Relaxed structures from a DFT study of Ti at the coincidence interface of Mo(110) with TiN(001)

They can include metastable forms and reference structures, such as a clean host or a free molecule. Learned potentials proposed many of the starting structures, and made any amorphous part.

A periodic cell (Mo69N40Ti41), relaxed in r2SCAN with the first 32 atoms held:
150
Lattice="8.1857 0 0 1.819 10.29 0 0 0 22.2019" pbc="T T T"
N 4.09 0.006 18.455
N 6.087 2.063 18.514
N 3.911 8.24 18.514
N 8.182 0.006 18.633
Ti 6.169 0.065 18.627
Ti 4.034 2.012 18.583
Ti 6.021 4.099 18.626
Ti 3.978 6.204 18.626
Ti 5.964 8.291 18.583
Ti 3.829 10.238 18.627
N 2.019 2.012 18.674
Ti 8.172 2.114 18.725
N 4.009 4.093 18.707
N 8.087 4.115 18.713
Ti 1.993 4.153 18.685
N 1.911 6.188 18.713
N 5.989 6.21 18.707
Ti 8.005 6.15 18.685
Ti 1.826 8.189 18.725
N 7.979 8.291 18.674
Mo 4.085 3.926 20.912
Mo 5.914 6.377 20.912
Mo 2.296 1.406 21.02
Mo 7.702 8.897 21.02
Mo 7.676 1.219 21.227
Mo 5.025 1.287 21.184
Mo 6.89 3.856 21.203
Mo 3.109 6.447 21.203
Mo 4.973 9.016 21.184
Mo 2.322 9.084 21.227
Mo 1.296 3.853 21.275
Mo 8.702 6.45 21.275
Mo 4.09 0.008 1.068
Mo 3.175 2.604 1.117
Mo 5.88 2.583 1.102
Mo 4.997 5.15 1.098
Mo 4.117 7.724 1.103
Mo 6.818 7.699 1.117
Mo 1.368 0.048 1.162
Mo 0.456 2.555 1.173
Mo 2.301 5.146 1.153
Mo 7.694 5.16 1.154
Mo 9.539 7.751 1.176
Mo 8.627 10.257 1.162
Mo 2.286 1.294 3.354
Mo 4.991 1.297 3.36
Mo 7.716 1.295 3.379
Mo 1.357 3.865 3.371
Mo 4.097 3.869 3.358
Mo 6.806 3.867 3.36
Mo 3.186 6.44 3.361
Mo 5.901 6.443 3.36
Mo 8.634 6.444 3.371
Mo 2.279 9.011 3.376
Mo 4.998 9.013 3.364
Mo 7.708 9.019 3.359
Mo 1.357 0.002 5.608
Mo 4.086 0.011 5.579
Mo 6.803 0.011 5.592
Mo 0.458 2.578 5.577
Mo 3.179 2.582 5.602
Mo 5.901 2.585 5.582
Mo 2.276 5.153 5.573
Mo 4.998 5.155 5.599
Mo 7.72 5.157 5.585
Mo 4.099 7.722 5.574
Mo 6.805 7.727 5.604
Mo 9.529 7.728 5.572
Mo 2.294 1.311 7.793
Mo 7.729 1.281 7.812
Mo 1.343 3.839 7.804
Mo 4.094 3.899 7.831
Mo 6.887 3.875 7.777
Mo 3.111 6.423 7.763
Mo 5.899 6.414 7.832
Mo 8.649 6.473 7.799
Mo 2.273 9.048 7.775
Mo 7.706 9.015 7.797
Mo 5.027 1.357 7.851
Mo 4.956 8.963 7.868
Mo 6.394 0.13 9.962
Mo 3.734 2.038 10.039
Mo 8.379 2.427 10.001
Ti 1.657 7.914 10.008
Mo 6.28 8.254 10.026
Mo 3.612 10.192 9.967
Mo 5.731 4.03 10.071
Mo 2.203 4.521 10.088
Mo 7.811 5.767 10.078
Mo 4.254 6.257 10.081
Ti 4.098 0.007 12.057
Ti 8.186 0.007 12.12
Ti 2.002 2.087 12.13
Ti 6.093 2.064 12.133
N 1.854 8.216 12.146
N 2.034 0.006 12.165
N 6.153 0.014 12.165
N 4.033 2.051 12.203
N 8.152 2.076 12.187
Ti 4.001 4.132 12.209
Ti 8.103 4.114 12.2
Ti 1.901 6.184 12.238
N 3.97 6.202 12.247
Ti 6.012 6.167 12.215
Ti 3.92 8.246 12.159
N 5.977 8.25 12.193
Ti 8.004 8.217 12.158
N 1.966 4.143 12.262
N 6.042 4.099 12.25
N 8.04 6.158 12.259
N 4.093 0.007 14.244
Ti 2.042 0.003 14.271
Ti 6.143 0.014 14.274
N 8.185 0.006 14.285
Ti 4.042 2.049 14.297
N 1.998 2.063 14.315
N 6.095 2.061 14.283
Ti 8.145 2.063 14.297
Ti 6.041 4.108 14.346
Ti 3.963 6.193 14.337
Ti 1.861 8.241 14.281
N 3.91 8.243 14.288
N 8.005 8.239 14.317
Ti 5.961 8.253 14.292
Ti 1.963 4.125 14.36
N 4.001 4.121 14.356
N 8.094 4.122 14.354
N 1.91 6.18 14.36
N 6.004 6.181 14.355
Ti 8.041 6.175 14.353
N 2.041 0.007 16.443
Ti 4.09 0.007 16.442
N 6.141 0.006 16.442
N 5.957 8.241 16.45
Ti 8.184 0.006 16.484
Ti 1.988 2.055 16.513
N 4.044 2.061 16.45
Ti 6.103 2.053 16.457
N 8.142 2.059 16.483
N 1.951 4.119 16.53
Ti 3.994 4.116 16.533
N 6.05 4.123 16.498
Ti 8.101 4.11 16.511
Ti 1.9 6.191 16.507
N 3.952 6.18 16.495
Ti 6.008 6.188 16.533
N 8.05 6.183 16.526
N 1.858 8.243 16.488
Ti 3.896 8.249 16.454
Ti 8.014 8.249 16.509

A periodic cell (Mo69N40Ti41), relaxed in r2SCAN with the first 32 atoms held:
150
Lattice="8.1857 0 0 1.819 10.29 0 0 0 22.2019" pbc="T T T"
N 4.09 0.006 18.455
N 6.087 2.063 18.514
N 3.911 8.24 18.514
N 8.182 0.006 18.633
Ti 6.169 0.065 18.627
Ti 4.034 2.012 18.583
Ti 6.021 4.099 18.626
Ti 3.978 6.204 18.626
Ti 5.964 8.291 18.583
Ti 3.829 10.238 18.627
N 2.019 2.012 18.674
Ti 8.172 2.114 18.725
N 4.009 4.093 18.707
N 8.087 4.115 18.713
Ti 1.993 4.153 18.685
N 1.911 6.188 18.713
N 5.989 6.21 18.707
Ti 8.005 6.15 18.685
Ti 1.826 8.189 18.725
N 7.979 8.291 18.674
Mo 4.085 3.926 20.912
Mo 5.914 6.377 20.912
Mo 2.296 1.406 21.02
Mo 7.702 8.897 21.02
Mo 7.676 1.219 21.227
Mo 5.025 1.287 21.184
Mo 6.89 3.856 21.203
Mo 3.109 6.447 21.203
Mo 4.973 9.016 21.184
Mo 2.322 9.084 21.227
Mo 1.296 3.853 21.275
Mo 8.702 6.45 21.275
Mo 4.089 0.007 1.071
Mo 3.175 2.604 1.117
Mo 5.878 2.582 1.101
Mo 4.997 5.151 1.1
Mo 4.117 7.724 1.099
Mo 6.82 7.699 1.116
Mo 1.367 0.047 1.165
Mo 0.456 2.555 1.175
Mo 2.301 5.147 1.155
Mo 7.694 5.16 1.155
Mo 9.539 7.751 1.174
Mo 8.626 10.259 1.159
Mo 2.286 1.294 3.359
Mo 4.991 1.297 3.361
Mo 7.714 1.297 3.377
Mo 1.359 3.864 3.369
Mo 4.098 3.869 3.361
Mo 6.807 3.869 3.365
Mo 3.183 6.443 3.364
Mo 5.899 6.444 3.359
Mo 8.634 6.444 3.371
Mo 2.281 9.015 3.37
Mo 5.001 9.011 3.361
Mo 7.711 9.017 3.365
Mo 1.361 0.007 5.599
Mo 4.087 0.011 5.579
Mo 6.806 0.007 5.598
Mo 0.459 2.577 5.579
Mo 3.182 2.586 5.604
Mo 5.899 2.585 5.585
Mo 7.717 5.15 5.573
Mo 2.278 5.153 5.574
Mo 4.994 5.158 5.6
Mo 4.091 7.727 5.578
Mo 6.802 7.726 5.599
Mo 9.527 7.723 5.595
Mo 2.292 1.302 7.803
Mo 7.731 1.279 7.81
Mo 1.331 3.842 7.799
Mo 4.079 3.907 7.833
Mo 6.877 3.886 7.78
Mo 3.111 6.431 7.788
Mo 5.904 6.404 7.829
Mo 8.667 6.485 7.77
Mo 4.962 8.967 7.847
Mo 7.704 9.013 7.807
Mo 2.269 9.052 7.805
Mo 5.03 1.343 7.851
Mo 6.397 0.155 9.963
Mo 3.757 2.053 10.032
Mo 8.36 2.459 9.999
Mo 1.658 7.885 9.998
Mo 6.238 8.266 10.04
Mo 3.616 10.148 9.967
Mo 5.725 3.995 10.083
Mo 2.171 4.503 10.092
Ti 7.838 5.827 10.094
Mo 4.285 6.272 10.076
Ti 4.092 0.013 12.055
Ti 8.187 0.011 12.096
Ti 2.001 2.085 12.119
Ti 6.095 2.057 12.133
Ti 3.916 8.246 12.123
Ti 8.003 8.221 12.136
N 2.032 0.006 12.17
N 6.153 0.012 12.167
N 4.032 2.054 12.209
N 8.152 2.08 12.186
Ti 3.999 4.136 12.218
Ti 8.096 4.114 12.235
Ti 1.907 6.192 12.198
N 3.967 6.205 12.249
Ti 6.002 6.164 12.226
N 8.033 6.152 12.229
N 1.855 8.231 12.185
N 5.971 8.256 12.206
N 1.966 4.14 12.264
N 6.036 4.097 12.253
N 4.092 0.007 14.244
Ti 2.038 0.002 14.276
Ti 6.144 0.011 14.274
N 8.184 0.006 14.28
N 1.997 2.064 14.315
Ti 4.039 2.05 14.3
N 6.094 2.06 14.285
Ti 8.147 2.061 14.302
Ti 6.038 4.109 14.341
Ti 3.957 6.196 14.343
Ti 8.043 6.179 14.341
Ti 1.857 8.241 14.293
N 3.909 8.244 14.283
N 8.004 8.239 14.313
Ti 5.96 8.254 14.293
Ti 1.962 4.128 14.356
N 4 4.123 14.355
N 8.093 4.12 14.356
N 1.908 6.183 14.354
N 6 6.182 14.357
N 2.04 0.008 16.444
Ti 4.09 0.007 16.44
N 6.14 0.006 16.443
N 5.956 8.242 16.448
Ti 8.183 0.006 16.485
Ti 1.989 2.055 16.513
N 4.044 2.062 16.452
Ti 6.101 2.054 16.458
N 8.142 2.059 16.486
N 1.95 4.12 16.527
Ti 3.993 4.118 16.53
N 6.049 4.123 16.495
Ti 8.1 4.111 16.503
Ti 1.898 6.193 16.512
N 3.95 6.181 16.497
Ti 6.007 6.189 16.53
N 8.049 6.184 16.53
N 1.858 8.244 16.481
Ti 8.012 8.248 16.509
Ti 3.897 8.25 16.457

A periodic cell (Mo69N40Ti41), relaxed in r2SCAN with the first 32 atoms held:
150
Lattice="8.1857 0 0 1.819 10.29 0 0 0 22.2019" pbc="T T T"
N 4.09 0.006 18.455
N 6.087 2.063 18.514
N 3.911 8.24 18.514
N 8.182 0.006 18.633
Ti 6.169 0.065 18.627
Ti 4.034 2.012 18.583
Ti 6.021 4.099 18.626
Ti 3.978 6.204 18.626
Ti 5.964 8.291 18.583
Ti 3.829 10.238 18.627
N 2.019 2.012 18.674
Ti 8.172 2.114 18.725
N 4.009 4.093 18.707
N 8.087 4.115 18.713
Ti 1.993 4.153 18.685
N 1.911 6.188 18.713
N 5.989 6.21 18.707
Ti 8.005 6.15 18.685
Ti 1.826 8.189 18.725
N 7.979 8.291 18.674
Mo 4.085 3.926 20.912
Mo 5.914 6.377 20.912
Mo 2.296 1.406 21.02
Mo 7.702 8.897 21.02
Mo 7.676 1.219 21.227
Mo 5.025 1.287 21.184
Mo 6.89 3.856 21.203
Mo 3.109 6.447 21.203
Mo 4.973 9.016 21.184
Mo 2.322 9.084 21.227
Mo 1.296 3.853 21.275
Mo 8.702 6.45 21.275
Mo 4.089 0.01 1.07
Mo 3.178 2.609 1.114
Mo 5.881 2.586 1.1
Mo 5 5.155 1.099
Mo 4.117 7.726 1.101
Mo 6.821 7.702 1.115
Mo 1.37 0.05 1.163
Mo 0.458 2.557 1.174
Mo 2.302 5.149 1.154
Mo 7.697 5.163 1.152
Mo 9.541 7.753 1.175
Mo 8.628 10.26 1.161
Mo 2.285 1.297 3.357
Mo 4.993 1.302 3.358
Mo 7.717 1.301 3.376
Mo 1.361 3.869 3.366
Mo 4.097 3.871 3.358
Mo 6.812 3.871 3.362
Mo 3.189 6.444 3.361
Mo 5.901 6.444 3.355
Mo 8.636 6.449 3.371
Mo 2.283 9.015 3.374
Mo 5.008 9.013 3.362
Mo 7.711 9.023 3.359
Mo 1.371 0.013 5.594
Mo 4.085 0.024 5.572
Mo 6.814 0.015 5.586
Mo 0.457 2.58 5.582
Mo 3.182 2.595 5.6
Mo 5.898 2.591 5.577
Mo 2.275 5.163 5.579
Mo 5.002 5.165 5.598
Mo 7.722 5.16 5.576
Mo 4.098 7.734 5.58
Mo 6.817 7.736 5.612
Mo 9.541 7.736 5.575
Mo 2.288 1.307 7.794
Mo 7.736 1.288 7.792
Mo 5.017 1.374 7.835
Mo 1.342 3.855 7.798
Mo 4.088 3.911 7.829
Mo 6.885 3.887 7.778
Mo 3.112 6.441 7.775
Mo 5.9 6.407 7.828
Mo 8.652 6.483 7.814
Mo 2.262 9.048 7.803
Mo 7.695 9.011 7.768
Mo 4.97 8.976 7.863
Ti 6.406 0.074 9.988
Mo 3.73 2.042 10.039
Mo 8.38 2.436 9.991
Mo 1.652 7.888 10
Mo 6.261 8.232 10.038
Mo 3.596 10.174 9.964
Mo 5.733 4.002 10.075
Mo 2.204 4.495 10.085
Mo 7.801 5.776 10.088
Mo 4.274 6.261 10.076
Ti 0.004 -0.001 12.146
N 6.157 0.011 12.127
Ti 1.996 2.079 12.134
Ti 3.91 8.234 12.13
Ti 8.006 8.209 12.14
Ti 5.91 10.287 12.088
N 4.026 2.046 12.201
Ti 6.09 2.059 12.166
N 8.151 2.072 12.181
Ti 3.994 4.13 12.209
Ti 8.099 4.109 12.199
Ti 1.9 6.175 12.204
Ti 6.006 6.154 12.209
N 1.859 8.214 12.191
N 5.972 8.238 12.2
N 3.849 10.286 12.161
N 1.961 4.133 12.269
N 6.038 4.091 12.252
N 3.965 6.196 12.251
N 8.04 6.154 12.264
N 4.091 0 14.248
Ti 6.142 0.004 14.259
N 8.184 0 14.29
Ti 4.04 2.046 14.289
N 1.996 2.058 14.316
N 6.093 2.056 14.288
Ti 8.142 2.061 14.29
Ti 6.038 4.106 14.349
Ti 3.96 6.19 14.345
Ti 1.86 8.23 14.297
N 3.909 8.237 14.285
Ti 5.959 8.245 14.29
N 8.003 8.233 14.316
Ti 3.86 10.285 14.27
Ti 1.96 4.124 14.364
N 3.998 4.117 14.357
N 8.092 4.117 14.355
N 1.908 6.175 14.353
N 6.001 6.176 14.355
Ti 8.04 6.171 14.36
N 2.04 0.005 16.444
Ti 4.09 0.005 16.441
N 6.141 0.003 16.447
N 4.042 2.059 16.449
N 5.957 8.24 16.448
Ti 8.183 0.003 16.483
Ti 1.987 2.052 16.513
Ti 6.102 2.051 16.455
N 8.141 2.057 16.482
N 1.95 4.116 16.532
Ti 3.993 4.113 16.533
N 6.048 4.12 16.498
Ti 8.1 4.108 16.511
Ti 1.899 6.189 16.509
N 3.951 6.177 16.497
Ti 6.007 6.185 16.534
N 8.049 6.181 16.529
N 1.858 8.242 16.483
Ti 3.898 8.247 16.459
Ti 8.011 8.246 16.513

A periodic cell (Mo69N40Ti41), relaxed in r2SCAN with the first 32 atoms held:
150
Lattice="8.1857 0 0 1.819 10.29 0 0 0 22.2019" pbc="T T T"
N 4.09 0.006 18.455
N 6.087 2.063 18.514
N 3.911 8.24 18.514
N 8.182 0.006 18.633
Ti 6.169 0.065 18.627
Ti 4.034 2.012 18.583
Ti 6.021 4.099 18.626
Ti 3.978 6.204 18.626
Ti 5.964 8.291 18.583
Ti 3.829 10.238 18.627
N 2.019 2.012 18.674
Ti 8.172 2.114 18.725
N 4.009 4.093 18.707
N 8.087 4.115 18.713
Ti 1.993 4.153 18.685
N 1.911 6.188 18.713
N 5.989 6.21 18.707
Ti 8.005 6.15 18.685
Ti 1.826 8.189 18.725
N 7.979 8.291 18.674
Mo 4.085 3.926 20.912
Mo 5.914 6.377 20.912
Mo 2.296 1.406 21.02
Mo 7.702 8.897 21.02
Mo 7.676 1.219 21.227
Mo 5.025 1.287 21.184
Mo 6.89 3.856 21.203
Mo 3.109 6.447 21.203
Mo 4.973 9.016 21.184
Mo 2.322 9.084 21.227
Mo 1.296 3.853 21.275
Mo 8.702 6.45 21.275
Mo 4.09 0.012 1.068
Mo 3.177 2.61 1.116
Mo 5.879 2.587 1.1
Mo 4.999 5.155 1.097
Mo 4.116 7.727 1.102
Mo 6.82 7.702 1.114
Mo 1.369 0.052 1.161
Mo 0.456 2.559 1.176
Mo 2.302 5.149 1.153
Mo 7.695 5.163 1.153
Mo 9.54 7.754 1.175
Mo 8.628 10.261 1.16
Mo 2.285 1.299 3.354
Mo 4.994 1.304 3.36
Mo 7.715 1.305 3.371
Mo 1.359 3.872 3.369
Mo 4.096 3.873 3.36
Mo 6.807 3.877 3.364
Mo 3.188 6.444 3.362
Mo 5.898 6.45 3.359
Mo 8.636 6.45 3.368
Mo 2.279 9.021 3.372
Mo 5.002 9.018 3.358
Mo 7.709 9.024 3.358
Mo 1.363 0.027 5.59
Mo 4.082 0.026 5.568
Mo 6.804 0.015 5.596
Mo 0.457 2.586 5.577
Mo 3.186 2.6 5.604
Mo 5.901 2.592 5.58
Mo 2.272 5.169 5.581
Mo 4.999 5.171 5.609
Mo 7.718 5.165 5.578
Mo 4.09 7.743 5.574
Mo 6.812 7.727 5.595
Mo 9.535 7.738 5.574
Mo 2.292 1.31 7.798
Mo 7.739 1.295 7.805
Mo 1.335 3.858 7.799
Mo 4.084 3.9 7.835
Mo 6.884 3.898 7.782
Mo 3.099 6.445 7.776
Mo 5.88 6.424 7.829
Mo 8.635 6.501 7.81
Mo 4.958 8.989 7.811
Mo 7.716 9.036 7.77
Mo 2.262 9.051 7.802
Mo 5.032 1.355 7.854
Mo 6.418 0.156 9.954
Mo 3.752 2.004 10.045
Mo 8.363 2.435 10
Mo 1.645 7.88 9.991
Ti 6.242 8.219 10.036
Mo 3.588 10.185 9.969
Mo 5.724 4.021 10.08
Mo 2.22 4.484 10.091
Mo 7.86 5.763 10.1
Mo 4.224 6.225 10.098
Ti 4.093 0.003 12.098
Ti 1.998 2.079 12.124
Ti 6.093 2.051 12.129
Ti 3.918 8.237 12.146
Ti 10.002 10.288 12.108
N 6.156 0.003 12.159
N 4.032 2.041 12.209
N 8.151 2.066 12.191
Ti 3.999 4.114 12.221
Ti 8.099 4.099 12.212
Ti 1.902 6.178 12.202
Ti 6.012 6.156 12.217
N 1.859 8.219 12.182
N 5.98 8.241 12.159
Ti 8.01 8.211 12.161
N 3.846 10.287 12.166
N 1.965 4.131 12.272
N 6.039 4.09 12.254
N 8.048 6.147 12.259
N 3.964 6.191 12.253
N 4.093 -0.001 14.248
Ti 6.144 0.005 14.265
Ti 4.041 2.043 14.302
N 1.997 2.057 14.318
N 6.094 2.053 14.286
Ti 8.146 2.057 14.303
Ti 6.041 4.103 14.348
Ti 3.961 6.186 14.34
Ti 1.861 8.231 14.293
N 3.91 8.236 14.286
Ti 5.961 8.243 14.274
N 8.006 8.232 14.317
N 1.818 10.289 14.285
Ti 3.858 10.286 14.267
Ti 1.962 4.121 14.365
N 4.001 4.115 14.359
N 8.093 4.115 14.357
N 1.911 6.174 14.356
N 6.003 6.174 14.356
Ti 8.044 6.167 14.351
N 2.041 0.004 16.441
Ti 4.09 0.002 16.439
N 6.141 0.002 16.441
Ti 8.183 0.002 16.488
Ti 6.102 2.049 16.46
Ti 1.988 2.051 16.515
N 4.044 2.058 16.452
N 8.142 2.055 16.486
N 1.95 4.115 16.532
Ti 3.994 4.113 16.532
N 6.05 4.119 16.498
Ti 8.101 4.107 16.508
Ti 1.9 6.189 16.512
N 3.952 6.178 16.495
Ti 6.008 6.185 16.535
N 8.05 6.18 16.526
N 1.859 8.24 16.482
Ti 3.899 8.245 16.457
N 5.957 8.237 16.451
Ti 8.012 8.245 16.509

A periodic cell (Mo69N40Ti41), relaxed in r2SCAN with the first 32 atoms held:
150
Lattice="8.1857 0 0 1.819 10.29 0 0 0 22.2019" pbc="T T T"
N 4.09 0.006 18.455
N 6.087 2.063 18.514
N 3.911 8.24 18.514
N 8.182 0.006 18.633
Ti 6.169 0.065 18.627
Ti 4.034 2.012 18.583
Ti 6.021 4.099 18.626
Ti 3.978 6.204 18.626
Ti 5.964 8.291 18.583
Ti 3.829 10.238 18.627
N 2.019 2.012 18.674
Ti 8.172 2.114 18.725
N 4.009 4.093 18.707
N 8.087 4.115 18.713
Ti 1.993 4.153 18.685
N 1.911 6.188 18.713
N 5.989 6.21 18.707
Ti 8.005 6.15 18.685
Ti 1.826 8.189 18.725
N 7.979 8.291 18.674
Mo 4.085 3.926 20.912
Mo 5.914 6.377 20.912
Mo 2.296 1.406 21.02
Mo 7.702 8.897 21.02
Mo 7.676 1.219 21.227
Mo 5.025 1.287 21.184
Mo 6.89 3.856 21.203
Mo 3.109 6.447 21.203
Mo 4.973 9.016 21.184
Mo 2.322 9.084 21.227
Mo 1.296 3.853 21.275
Mo 8.702 6.45 21.275
Mo 4.09 0.004 1.072
Mo 3.178 2.6 1.117
Mo 5.881 2.578 1.105
Mo 5.002 5.145 1.102
Mo 4.119 7.718 1.102
Mo 6.821 7.695 1.118
Mo 1.371 0.043 1.164
Mo 0.456 2.549 1.178
Mo 2.303 5.14 1.153
Mo 7.697 5.156 1.155
Mo 9.542 7.747 1.176
Mo 8.629 10.252 1.163
Mo 2.287 1.284 3.359
Mo 4.996 1.286 3.361
Mo 7.719 1.285 3.375
Mo 1.363 3.851 3.374
Mo 4.098 3.858 3.361
Mo 6.808 3.853 3.372
Mo 3.192 6.43 3.361
Mo 5.903 6.43 3.364
Mo 8.639 6.43 3.369
Mo 2.283 9.003 3.378
Mo 5.009 9.004 3.366
Mo 7.714 9.006 3.359
Mo 6.798 0.002 5.61
Mo 0.464 2.566 5.576
Mo 3.203 2.56 5.619
Mo 5.914 2.569 5.583
Mo 2.276 5.141 5.581
Mo 5 5.14 5.601
Mo 7.727 5.143 5.583
Mo 4.099 7.705 5.579
Mo 6.817 7.706 5.6
Mo 9.544 7.713 5.576
Mo 3.188 10.283 5.585
Mo 5.904 10.285 5.58
Mo 7.758 1.24 7.803
Mo 2.264 1.287 7.798
Mo 1.35 3.818 7.812
Mo 4.088 3.904 7.838
Mo 6.887 3.857 7.782
Mo 3.116 6.407 7.774
Mo 5.911 6.397 7.835
Mo 8.662 6.461 7.806
Mo 2.271 9.012 7.801
Mo 4.969 8.955 7.843
Mo 7.72 8.971 7.793
Ti 5.032 1.32 7.938
Mo 6.51 0.043 9.964
Mo 3.634 2.098 10.04
Mo 8.311 2.458 9.991
Mo 1.648 7.876 10.013
Mo 6.253 8.286 10.032
Mo 3.631 10.127 9.964
Mo 5.73 4.064 10.077
Mo 2.164 4.547 10.091
Mo 7.793 5.819 10.093
Mo 4.268 6.291 10.077
Ti 4.088 0.015 12.043
Ti 0.003 0.009 12.104
Ti 1.99 2.097 12.107
Ti 6.084 2.064 12.108
Ti 3.913 8.25 12.129
Ti 8 8.222 12.13
N 2.031 0.011 12.169
N 6.152 0.017 12.152
N 4.024 2.056 12.187
N 8.14 2.08 12.183
Ti 3.991 4.146 12.207
Ti 8.089 4.122 12.189
Ti 1.897 6.194 12.209
Ti 6.001 6.18 12.212
N 1.853 8.232 12.197
N 5.97 8.259 12.206
N 1.952 4.15 12.265
N 6.031 4.106 12.251
N 3.96 6.211 12.255
N 8.035 6.169 12.271
N 4.089 0.012 14.237
Ti 2.037 0.009 14.269
Ti 6.139 0.017 14.268
N 8.18 0.012 14.282
N 1.994 2.068 14.312
Ti 4.037 2.054 14.284
N 6.089 2.065 14.273
Ti 8.139 2.068 14.289
Ti 6.036 4.112 14.341
Ti 3.958 6.198 14.348
Ti 1.856 8.243 14.301
N 3.906 8.248 14.286
N 8.001 8.244 14.314
Ti 5.958 8.26 14.297
Ti 1.955 4.13 14.356
N 3.995 4.125 14.353
N 8.088 4.126 14.351
N 1.906 6.185 14.357
N 5.998 6.185 14.356
Ti 8.037 6.181 14.364
N 2.039 0.01 16.443
Ti 4.088 0.011 16.439
N 6.139 0.009 16.441
N 4.042 2.063 16.446
N 5.955 8.245 16.449
Ti 8.182 0.01 16.482
Ti 1.986 2.057 16.512
Ti 6.101 2.055 16.457
N 8.139 2.061 16.479
N 1.949 4.121 16.528
Ti 3.992 4.116 16.529
N 6.047 4.124 16.495
Ti 8.098 4.112 16.51
Ti 1.898 6.194 16.51
N 3.949 6.183 16.498
Ti 6.005 6.189 16.532
N 8.048 6.186 16.53
N 1.857 8.247 16.485
Ti 3.897 8.253 16.457
Ti 8.011 8.252 16.509

A periodic cell (Mo69N40Ti41), relaxed in r2SCAN with the first 32 atoms held:
150
Lattice="8.1857 0 0 1.819 10.29 0 0 0 22.2019" pbc="T T T"
N 4.09 0.006 18.455
N 6.087 2.063 18.514
N 3.911 8.24 18.514
N 8.182 0.006 18.633
Ti 6.169 0.065 18.627
Ti 4.034 2.012 18.583
Ti 6.021 4.099 18.626
Ti 3.978 6.204 18.626
Ti 5.964 8.291 18.583
Ti 3.829 10.238 18.627
N 2.019 2.012 18.674
Ti 8.172 2.114 18.725
N 4.009 4.093 18.707
N 8.087 4.115 18.713
Ti 1.993 4.153 18.685
N 1.911 6.188 18.713
N 5.989 6.21 18.707
Ti 8.005 6.15 18.685
Ti 1.826 8.189 18.725
N 7.979 8.291 18.674
Mo 4.085 3.926 20.912
Mo 5.914 6.377 20.912
Mo 2.296 1.406 21.02
Mo 7.702 8.897 21.02
Mo 7.676 1.219 21.227
Mo 5.025 1.287 21.184
Mo 6.89 3.856 21.203
Mo 3.109 6.447 21.203
Mo 4.973 9.016 21.184
Mo 2.322 9.084 21.227
Mo 1.296 3.853 21.275
Mo 8.702 6.45 21.275
Mo 4.087 0.015 1.069
Mo 3.173 2.612 1.115
Mo 5.876 2.59 1.102
Mo 4.996 5.159 1.098
Mo 4.114 7.731 1.103
Mo 6.817 7.708 1.115
Mo 1.365 0.055 1.163
Mo 0.453 2.563 1.176
Mo 2.299 5.154 1.154
Mo 7.691 5.168 1.153
Mo 9.537 7.758 1.175
Mo 8.624 10.266 1.161
Mo 2.28 1.307 3.358
Mo 4.985 1.313 3.362
Mo 7.709 1.309 3.375
Mo 1.352 3.88 3.368
Mo 4.09 3.883 3.359
Mo 6.801 3.882 3.361
Mo 3.18 6.456 3.361
Mo 5.894 6.456 3.362
Mo 8.628 6.46 3.37
Mo 2.274 9.027 3.374
Mo 4.996 9.026 3.364
Mo 7.704 9.032 3.361
Mo 1.357 0.037 5.599
Mo 4.079 0.032 5.58
Mo 6.798 0.029 5.595
Mo 3.173 2.61 5.602
Mo 5.892 2.598 5.576
Mo 8.635 2.6 5.572
Mo 2.267 5.179 5.577
Mo 4.984 5.18 5.594
Mo 7.706 5.173 5.582
Mo 6.799 7.741 5.606
Mo 4.084 7.752 5.578
Mo 9.525 7.752 5.584
Mo 6.879 3.931 7.749
Mo 2.271 1.33 7.793
Mo 7.714 1.314 7.811
Mo 1.325 3.874 7.8
Mo 4.08 3.921 7.823
Mo 3.099 6.447 7.778
Mo 5.885 6.443 7.831
Mo 8.641 6.517 7.802
Mo 7.698 9.044 7.803
Mo 2.254 9.069 7.806
Mo 5.017 1.382 7.852
Mo 4.955 9.004 7.856
Mo 6.393 0.177 9.964
Mo 8.372 2.422 10.011
Mo 1.679 7.843 9.988
Mo 6.276 8.238 10.013
Mo 3.609 10.175 9.972
Mo 3.739 1.977 10.053
Ti 5.793 3.959 10.108
Mo 2.271 4.432 10.089
Mo 7.858 5.763 10.077
Mo 4.241 6.246 10.086
Ti 2.012 2.071 12.144
Ti 3.919 8.232 12.119
Ti 8.017 8.207 12.11
Ti 1.828 10.28 12.095
Ti 5.922 10.271 12.068
N 4.041 2.027 12.21
Ti 6.104 2.03 12.165
N 8.166 2.058 12.195
Ti 4.01 4.113 12.235
N 6.042 4.077 12.227
Ti 8.104 4.1 12.201
N 8.052 6.146 12.25
Ti 1.916 6.171 12.189
Ti 6.016 6.154 12.205
N 1.863 8.212 12.186
N 5.983 8.23 12.194
N 3.859 10.277 12.174
N 7.981 10.281 12.171
N 1.973 4.124 12.27
N 3.974 6.187 12.251
N 5.918 10.282 14.247
Ti 4.047 2.036 14.292
N 6.1 2.046 14.291
N 2.004 2.052 14.319
Ti 8.151 2.052 14.3
Ti 6.048 4.101 14.328
N 1.915 6.17 14.35
Ti 3.967 6.183 14.336
Ti 8.048 6.166 14.349
Ti 1.863 8.226 14.296
N 3.915 8.23 14.278
Ti 5.967 8.237 14.292
N 8.01 8.226 14.308
N 1.824 10.283 14.284
Ti 3.863 10.278 14.278
Ti 7.972 10.285 14.282
Ti 1.966 4.119 14.358
N 4.005 4.111 14.363
N 8.1 4.111 14.357
N 6.009 6.17 14.351
N 2.044 0.002 16.445
Ti 4.093 0.001 16.441
N 6.144 -0.001 16.446
N 5.96 8.236 16.448
Ti 0.002 -0.001 16.487
Ti 6.105 2.049 16.456
Ti 1.991 2.051 16.511
N 4.047 2.056 16.451
N 8.144 2.054 16.484
N 1.953 4.115 16.529
Ti 3.997 4.112 16.533
N 6.052 4.118 16.498
Ti 8.102 4.107 16.512
Ti 1.903 6.186 16.509
N 3.954 6.176 16.494
Ti 6.01 6.181 16.531
N 8.052 6.178 16.524
N 1.861 8.239 16.483
Ti 3.901 8.244 16.457
Ti 8.015 8.242 16.51
